Relaxed structures: amorphous Zr71Ti14Al9Hf6 oxide

A learned potential made each cell by melting and quenching, and DFT then relaxed it at 0 K.

A cell of the glass, with its volume free (Al2Hf2O65Ti5Zr24), relaxed in r2SCAN+rVV10:
98
Lattice="10.586 0 0 0 10.586 0 0 0 10.586" pbc="T T T"
Zr 1.486 0.353 0.178
O 1.853 6.594 0.217
Zr 6.797 8.328 0.173
O 6.818 6.275 0.336
Zr 3.567 7.834 0.369
Zr 4.375 2.465 0.515
O 7.872 9.985 0.705
O 0.33 4.554 0.948
O 6.099 1.515 1.108
O 8.192 4.284 1.085
O 8.749 1.752 1.311
O 5.177 8.851 1.323
O 1.047 2.264 1.409
O 0.384 9.937 1.4
O 3.196 0.83 1.746
Zr 2.43 5.025 1.726
O 3.88 6.295 1.832
O 9.73 6.819 1.796
Zr 9.377 8.915 1.83
Zr 9.791 3.234 2.185
Zr 7.664 5.876 2.312
O 7.395 7.962 2.311
O 2.821 8.623 2.295
O 3.616 3.415 2.386
Zr 7.291 1.254 2.832
Zr 4.324 9.981 2.774
O 1.384 6.143 3.059
O 6.056 5.05 3.159
Zr 2.159 1.77 3.333
O 9.301 4.89 3.337
O 8.65 10.254 3.289
O 6.177 10.32 3.586
O 5.843 2.373 3.737
Ti 10.309 6.41 3.823
Zr 3.159 7.26 3.766
O 10.15 8.283 3.843
O 8.748 2.4 3.862
O 0.745 0.601 4.016
O 0.734 3.324 4.003
Ti 5.02 3.918 4.037
O 4.849 8.264 4.038
O 3.417 0.341 4.382
O 8.014 6.677 4.368
Zr 6.845 8.481 4.382
O 3.459 5.27 4.45
Zr 9.931 10.067 4.839
O 3.081 2.673 5.112
O 2.081 8.043 5.211
Ti 9.848 2.933 5.317
O 0.367 5.771 5.462
Zr 2.149 4.41 5.745
O 5.755 4.283 5.76
O 7.924 9.599 5.803
Al 3.4 1.124 5.958
O 6.107 7.232 6.019
O 9.748 1.26 6.11
Hf 7.359 5.649 6.065
O 8.853 4.217 6.228
O 0.61 3.381 6.718
O 10.521 9.323 6.732
O 7.075 2.181 6.849
O 8.821 6.779 7.02
O 2.245 0.419 7.139
O 4.68 1.387 7.118
Zr 1.631 8.075 7.088
O 5.364 9.527 7.091
Zr 6.912 0.271 7.155
O 2.031 5.94 7.249
O 3.523 3.966 7.509
Zr 10.264 5.308 7.455
Zr 5.631 3.291 7.643
Zr 0.312 0.785 7.799
O 3.361 8.429 7.823
Zr 5.357 7.534 7.879
O 6.57 5.271 8.025
Zr 9.179 8.517 8.292
O 8.625 0.11 8.45
O 0.242 7.203 8.497
O 7.202 8.196 8.629
Zr 4.093 10.354 8.617
Ti 2.851 5.064 8.796
O 6.064 0.528 9.126
O 0.884 4.681 9.098
O 0.482 9.934 9.131
O 4.068 6.313 9.222
O 7.901 2.968 9.337
O 9.051 5.371 9.295
O 0.593 1.907 9.476
O 5.059 8.633 9.612
O 3.395 1.373 9.776
O 5.441 3.571 9.769
Ti 7.45 4.651 9.885
Zr 7.693 1.146 10.181
O 2.797 9.525 10.183
Al 1.036 3.363 10.344
O 9.191 8.058 10.338
O 2.77 3.923 10.484
Hf 10.459 6.351 10.475

A cell of the glass, with its volume free (Al4Hf2O66Ti4Zr24), relaxed in r2SCAN+rVV10:
100
Lattice="10.5715 0 0 0 10.5715 0 0 0 10.5715" pbc="T T T"
Zr 9.203 10.087 0.039
O 3.85 5.082 0.308
O 7.56 8.468 0.338
Zr 9.681 2.818 0.426
O 10.127 6.79 0.396
Zr 8.179 6.274 0.538
Zr 1.787 4.762 0.663
O 0.444 9.268 0.731
O 8.243 1.302 0.942
O 2.773 0.787 0.985
O 5.622 2.544 1.1
O 7.962 4.348 1.105
O 2.023 6.929 1.111
Zr 4.264 6.748 1.39
O 5.195 8.903 1.48
O 10.533 4.355 1.576
O 6.318 6.4 1.593
Zr 4.74 0.637 1.868
O 10.534 1.875 2.184
Zr 0.272 7.586 2.227
O 8.883 9.724 2.215
Zr 6.406 4.008 2.361
Zr 7.066 8.716 2.419
O 2.338 3.945 2.482
Zr 1.513 0.385 2.64
O 8.767 7.08 2.601
O 4.665 4.938 3.028
O 6.488 0.106 3.08
O 1.503 8.949 3.102
Zr 8.918 0.957 3.246
O 7.717 2.764 3.321
O 3.875 7.365 3.301
O 3.502 10.376 3.321
O 4.96 2.163 3.496
Hf 0.507 3.832 3.47
O 0.808 6.193 3.512
O 1.95 1.923 3.996
O 0.031 0.145 4.13
O 7.057 5.202 4.145
Zr 3.477 3.481 4.216
O 6.893 7.817 4.228
Ti 3.062 8.747 4.181
Al 8.364 6.496 4.273
Al 6.196 1.308 4.527
O 9.54 5.014 4.515
Zr 5.276 6.319 4.578
O 10.084 2.552 4.772
O 7.972 1.003 5.061
O 1.728 4.388 5.078
Zr 8.272 3.517 5.276
O 1.892 7.792 5.387
O 9.419 7.314 5.543
O 4.375 8.313 5.477
O 4.462 4.765 5.571
Zr 0.649 6.127 5.612
O 6.391 2.737 5.742
Zr 0.917 1.266 5.766
O 5.642 0.289 5.971
O 3.733 2.263 6.032
O 2.67 10.367 6.037
O 6.236 6.664 6.34
Zr 6.05 8.676 6.587
O 7.864 9.584 6.706
Al 4.059 0.635 6.849
O 0.032 10.375 6.805
O 7.851 4.853 6.886
Hf 7.48 1.033 7.108
O 8.83 2.537 7.101
Zr 4.934 3.502 7.136
Zr 9.663 8.739 7.076
O 0.071 4.776 7.196
Zr 2.668 8.579 7.181
O 1.155 2.209 7.628
O 3.613 6.905 7.607
O 0.802 7.517 7.568
Al 6.881 6.069 7.892
O 4.673 9.514 7.902
O 3.169 4.192 8
O 6.028 2.06 8.175
Ti 8.995 4.158 8.227
Ti 1.352 3.883 8.306
O 3.511 1.214 8.438
O 6.668 7.822 8.415
O 5.517 5.054 8.478
Ti 3.798 5.777 8.976
O 2.034 9.393 9.03
O 7.698 0.219 9.082
O 8.158 5.753 9.145
O 9.687 8.725 9.097
O 1.831 5.813 9.358
O 8.191 3.047 9.5
O 10.389 4.133 9.541
Zr 2.015 0.982 9.597
Zr 0.911 7.782 9.727
Zr 5.717 8.94 9.844
O 10.452 1.082 10.046
O 4.391 7.433 10.025
Zr 6.696 1.814 10.106
O 1.878 3.038 10.112
O 5.39 0.275 10.507

A cell of the glass, with its volume free (Al4Hf2O68Ti5Zr24), relaxed in r2SCAN+rVV10:
103
Lattice="10.6427 0 0 0 10.6427 0 0 0 10.6427" pbc="T T T"
Ti 2.495 0.319 -0.001
O 3.938 1.756 0.144
O 5.326 4.045 0.19
O 0.216 6.221 0.345
O 1.551 9.376 0.438
O 1.648 3.994 0.646
O 10.16 0.479 0.765
O 6.355 1.631 0.922
Zr 6.499 5.601 0.865
O 6.821 9.761 1.026
O 8.528 5.319 1.127
O 2.852 6.25 1.121
O 9.883 8.382 1.14
Zr 8.186 0.762 1.154
Hf 0.492 2.361 1.425
O 3.808 10.283 1.356
Zr 3.7 7.999 1.766
O 5.608 7.041 1.957
Zr 5.073 2.708 2.122
O 1.694 0.817 2.157
O 9.107 2.357 2.236
Al 2.096 4.877 2.213
Zr 0.296 9.823 2.211
Zr 9.881 6.623 2.261
O 3.759 4.294 2.627
O 6.343 4.385 2.64
Zr 6.781 8.728 2.772
O 8.672 10.134 2.761
O 2.134 8.943 2.859
O 0.862 3.611 2.962
O 1.05 6.125 3.141
Al 3.185 10.552 3.098
O 8.136 7.322 3.213
O 4.815 9.182 3.312
O 4.138 1.379 3.396
O 6.572 1.983 3.612
Zr 8.006 3.422 3.582
O 10.499 8.402 3.734
O 9.254 5.226 3.795
O 3.492 7.125 4.28
Zr 4.54 5.261 4.352
O 10.535 0.507 4.49
O 7.028 9.412 4.662
Hf 9.082 9.63 4.74
Zr 0.422 4.572 4.759
O 2.527 4.601 4.8
O 5.965 6.882 4.793
Zr 1.648 7.964 4.824
O 2.955 10.001 4.879
O 9.224 2.875 5.122
Zr 5.295 1.44 5.226
O 4.692 3.363 5.223
Zr 7.965 6.367 5.185
O 7.102 4.474 5.263
Zr 4.852 8.571 5.388
O 0.973 6.345 5.93
O 9.028 7.946 5.923
Ti 10.277 1.588 5.991
O 0.996 3.052 6.023
O 0.686 9.15 6.295
O 3.455 1.528 6.441
O 9.465 5.106 6.408
O 5.395 10.323 6.39
O 9.02 0.01 6.53
O 6.873 1.875 6.505
Zr 2.979 3.488 6.45
O 4.106 5.413 6.479
O 3.145 8.472 6.762
Zr 2.375 10.451 6.852
Zr 7.918 3.708 7.073
O 7.181 6.164 7.282
O 0.83 0.968 7.415
Al 0.007 5.993 7.361
O 5.37 7.625 7.388
Al 9.825 8.906 7.365
O 9.321 2.306 7.668
Ti 5.351 5.595 7.707
Zr 7.063 0.249 7.787
O 8.126 9.046 8.038
O 5.884 3.853 8.057
O 10.049 7.316 8.311
Ti 7.002 7.757 8.461
O 0.693 4.956 8.644
O 3.257 3.67 8.651
Zr 3.886 8.184 8.727
O 5.61 1.323 8.917
O 8.244 4.517 8.918
O 5.895 9.425 8.912
O 10.481 9.732 8.883
O 3.103 10.245 8.964
Zr 10.174 1.123 9.13
O 4.304 6.095 9.169
O 2.063 7.314 9.233
Ti 4.802 2.916 9.427
O 8.159 0.649 9.613
Zr 2.381 5.336 9.862
O 7.022 6.924 10.034
Zr 0.327 8.109 10.037
Zr 9.71 4.696 10.08
O 1.348 1.572 10.151
O 9.846 2.801 10.471
O 4.441 8.459 10.633
Zr 5.349 10.589 10.555

A cell of the glass, with its volume free (Al2Hf2O65Ti5Zr24), relaxed in r2SCAN+rVV10:
98
Lattice="10.4725 0 0 0 10.4725 0 0 0 10.4725" pbc="T T T"
O 8.273 6.496 0.051
Al 9.154 8.211 0.109
O 7.486 3.307 0.249
Zr 5.901 4.579 0.309
Zr 2.886 3.083 0.354
O 9.435 9.985 0.4
O 5.62 6.62 0.49
O 3.837 1.218 0.563
O 6.691 0.801 0.8
O 7.414 8.531 0.777
O 10.184 4.688 0.946
O 2.925 7.356 0.866
Zr 1.144 6.358 1.028
O 9.814 1.941 1.221
O 4.815 9.371 1.219
O 1.442 10.018 1.163
O 4.761 3.571 1.665
O 9.76 7.397 1.744
Ti 4.449 7.594 1.704
O 2.125 4.502 1.895
Ti 7.674 6.908 1.932
O 1.955 2.001 1.999
Zr 3.045 0.252 2.22
O 7.129 5.11 2.215
Zr 10.113 0.104 2.276
Zr 0.345 3.273 2.435
Zr 6.799 9.815 2.431
Zr 5.988 2.423 2.88
O 6.27 7.726 2.885
O 4.066 6.217 3.033
O 5.073 0.659 3.104
O 7.7 1.134 3.119
O 1.348 6.755 3.142
O 8.739 9.249 3.076
Ti 3.301 4.58 3.41
O 3.578 8.857 3.365
O 10.272 1.608 3.718
O 0.739 9.608 3.678
O 9.534 4.193 3.842
O 8.363 6.652 3.811
Al 7.797 4.888 3.907
Zr 10.173 7.743 3.909
O 4.372 3.22 4.087
O 7.169 3.244 4.277
O 1.649 3.495 4.261
O 2.81 0.746 4.374
Zr 2.935 7.302 4.611
O 6.467 9.51 4.576
Zr 8.667 1.911 4.886
Zr 4.572 10.033 4.946
O 2.934 5.373 5.079
O 6.589 5.524 5.135
Zr 6.959 7.617 5.194
Ti 0.395 4.397 5.41
O 1.176 8.055 5.436
O 10.278 6.084 5.569
Zr 1.309 10.223 5.594
Zr 3.197 2.648 5.745
O 4.778 7.837 5.662
O 8.914 8.405 5.947
O 4.905 1.306 5.978
O 7.578 0.715 6.178
O 10.054 0.739 6.2
O 9.724 3.242 6.22
O 3.104 9.422 6.299
O 2.003 1.369 6.764
O 4.254 3.932 6.942
O 1.596 3.964 6.919
Zr 6.003 5.031 7.027
O 6.922 3.235 7.122
O 6.919 7.022 7.145
Ti 6.254 1.613 7.312
Zr 0.023 7.248 7.299
Zr 8.837 10.011 7.399
O 2.114 6.891 7.641
O 0.498 9.236 7.588
Zr 0.425 2.299 7.776
Zr 3.725 8.225 7.828
O 4.595 6.336 8.151
Zr 2.914 5.042 8.254
O 9.87 5.672 8.332
O 4.978 1.523 8.605
O 7.366 0.53 8.662
O 10.106 0.638 8.842
O 8.599 8.378 8.764
O 5.487 8.882 8.763
O 9.281 2.921 8.929
O 6.911 5.186 8.955
Zr 6.785 7.328 9.161
O 2.947 9.53 9.164
O 1.725 2.495 9.344
Hf 1.026 9.736 9.649
O 4.287 4.093 9.661
Hf 8.969 4.69 9.778
O 1.928 5.159 9.943
Zr 5.233 0.125 9.96
O 0.42 7.845 9.975
Zr 8.492 1.458 10.21

A cell of the glass, with its volume free (Al4Hf2O66Ti4Zr24), relaxed in r2SCAN+rVV10:
100
Lattice="10.6076 0 0 0 10.6076 0 0 0 10.6076" pbc="T T T"
O 4.588 0.3 0.078
O 7.465 10.072 0.137
Zr 1.558 3.552 0.185
Zr 9.376 6.857 0.168
O 5.839 4.374 0.265
O 2.989 4.978 0.444
O 8.027 5.425 0.379
Hf 6.138 6.495 0.384
O 2.327 9.76 0.365
Zr 6.421 1.042 0.533
O 4.825 8.11 0.517
O 0.362 5.334 0.641
O 9.674 9.093 0.613
O 0.1 1.984 0.723
O 8.091 2.407 0.983
O 3.086 2.524 1.01
O 2.2 7.25 1.287
O 7.496 7.568 1.443
Zr 4.414 4.031 1.582
Zr 0.869 8.811 1.555
Zr 3.248 0.58 1.737
O 4.956 6.056 1.974
O 10.167 7.155 2.115
O 5.469 2.155 2.202
Zr 8.277 9.163 2.224
O 1.339 0.042 2.366
Zr 9.655 2.645 2.393
O 0.918 3.709 2.439
Zr 3.817 7.783 2.394
O 7.212 0.217 2.481
Al 0.17 5.496 2.475
O 4.222 9.728 2.657
O 9.245 4.609 2.991
Al 6.595 1.506 3.451
O 3.474 4.154 3.492
O 2.032 8.364 3.566
O 9.981 9.529 3.565
O 2.894 1.53 3.796
O 8.085 2.427 3.825
O 1.152 5.681 3.984
O 0.078 1.841 4.082
O 7.729 8.245 4.067
O 6.316 5.245 4.202
O 4.082 6.855 4.281
Zr 1.275 10.261 4.336
Zr 1.567 3.55 4.462
O 5.664 0.869 4.771
Zr 8.131 4.516 4.769
Ti 4.452 4.938 4.812
Ti 1.968 6.953 5.076
Zr 6.176 7.363 5.056
Ti 4.011 1.583 5.312
O 8.201 0.035 5.514
Zr 9.174 8.836 5.51
O 5.042 8.985 5.515
O 4.888 3.26 5.58
O 10.244 3.922 5.573
O 0.707 8.374 5.572
Zr 9.345 1.779 5.736
O 2.909 5.137 5.843
O 2.854 10.528 5.795
O 8.218 6.178 5.878
O 0.162 0.175 6.058
O 2.252 2.424 6.133
O 7.693 3.009 6.226
O 5.463 6.056 6.506
O 2.945 7.601 6.646
Zr 6.32 10.326 6.56
O 7.228 8.343 6.656
Al 3.671 9.207 6.713
O 0.828 6.214 6.79
O 4.853 1.183 7.1
Zr 1.564 0.953 7.364
O 10.406 2.23 7.477
O 9.661 8.561 7.537
Zr 5.822 3.001 7.561
Zr 10.565 4.565 7.706
Zr 1 7.937 7.828
Zr 3.906 5.891 7.882
Zr 7.431 6.474 7.852
O 4.898 9.356 8.013
O 7.577 0.207 8.054
O 2.284 9.672 8.062
O 4.288 4 8.215
O 7.117 4.481 8.255
O 9.332 5.872 8.52
O 10.365 0.038 9.003
O 1.516 4.844 9.012
O 5.571 6.514 9.001
Zr 8.619 9.58 9.14
O 1.594 2.029 9.219
O 2.895 7.199 9.173
O 6.456 2.192 9.421
O 9.627 3.458 9.439
Ti 10.409 1.74 9.512
O 7.86 7.692 9.482
Zr 3.869 9.18 9.749
O 0.523 7.522 9.826
Hf 7.694 3.724 10.061
Al 1.845 6.289 10.374

A cell of the glass, with its volume free (Al2Hf2O65Ti5Zr24), relaxed in r2SCAN+rVV10:
98
Lattice="10.5855 0 0 0 10.5855 0 0 0 10.5855" pbc="T T T"
Zr 1.465 8.51 0.142
O 2.945 9.934 0.084
O 7.21 7.789 0.267
O 7.971 10.305 0.289
O 7.207 2.828 0.518
O 10.332 9.587 0.582
O 1.724 6.159 0.883
O 5.521 10.449 0.991
O 1.458 1.433 1.191
Zr 8.926 8.259 1.192
O 6.183 5.389 1.351
Zr 3.424 5.069 1.609
Zr 3.639 0.714 1.776
Zr 6.995 1.186 1.768
Hf 7.997 4.415 1.804
O 9.989 3.635 1.862
O 4.149 6.969 1.945
O 9.157 6.266 2.067
O 1.655 8.533 2.182
O 9.142 0.896 2.549
O 1.864 3.866 2.464
Zr 0.553 5.346 2.516
O 5.076 1.922 2.553
Zr 0.378 1.898 2.911
Al 5.654 6.306 2.887
O 6.827 7.718 2.912
O 7.467 2.858 3.006
O 4.077 9.603 3.095
O 9.34 8.658 3.17
Ti 2.916 7.989 3.272
O 2.287 0.965 3.446
O 4.598 4.745 3.361
O 6.997 10.47 3.387
O 2.263 6.2 3.612
O 7.145 5.351 3.65
Ti 8.788 10.304 3.994
Zr 8.48 6.927 4.057
Zr 5.752 9.024 4.1
Zr 6 3.346 4.279
O 10.212 5.62 4.326
O 0.037 0.177 4.443
O 4.7 7.226 4.354
O 10.183 2.776 4.604
Al 1.798 10.446 4.71
O 2.109 8.755 4.953
Zr 3.555 5.566 5.219
O 7.793 8.649 5.195
O 2.456 3.929 5.324
O 5.669 1.795 5.449
O 8.362 0.7 5.587
O 7.736 3.751 5.659
Zr 9.672 4.343 5.868
O 5.246 4.613 5.888
O 8.517 6.256 6.021
O 5.428 9.636 6.007
O 1.622 0.913 6.129
Ti 10.267 1.337 6.062
Zr 6.546 0.678 6.75
O 3.136 6.922 6.72
O 6.17 7.122 6.742
Zr 2.307 2.725 6.846
O 9.958 8.395 6.763
Zr 6.904 5.217 6.923
O 0.259 3.019 6.958
Ti 8.225 8.059 6.976
Zr 1.361 8.138 7.315
Zr 4.623 8.282 7.38
O 2.924 9.499 7.538
O 9.829 0.7 7.614
O 4.056 1.974 7.743
O 8.8 4.407 7.863
O 0.486 6.202 7.902
O 2.965 4.316 8.035
O 7.049 1.779 8.331
O 7.831 9.464 8.271
O 7.931 6.709 8.464
O 5.228 10.244 8.459
O 6.189 4.387 8.743
O 1.74 1.701 8.849
Hf 3.291 0.367 8.933
O 0.686 9.373 8.881
Ti 9.555 5.911 9.113
O 2.35 7.491 9.17
O 5.262 7.768 9.248
Zr 8.126 3.079 9.306
Zr 4.355 3.362 9.288
Zr 2.013 5.531 9.35
Zr 9.523 10.382 9.337
O 0.21 4.526 9.774
O 9.606 1.814 9.946
Zr 6.259 6.128 10.049
Zr 6.292 9.455 10.022
O 4.276 5.383 10.189
O 10.052 7.24 10.304
O 4.149 1.7 10.392
Zr 0.881 2.651 10.353
O 8.255 5.018 10.361
O 2.641 3.785 10.546
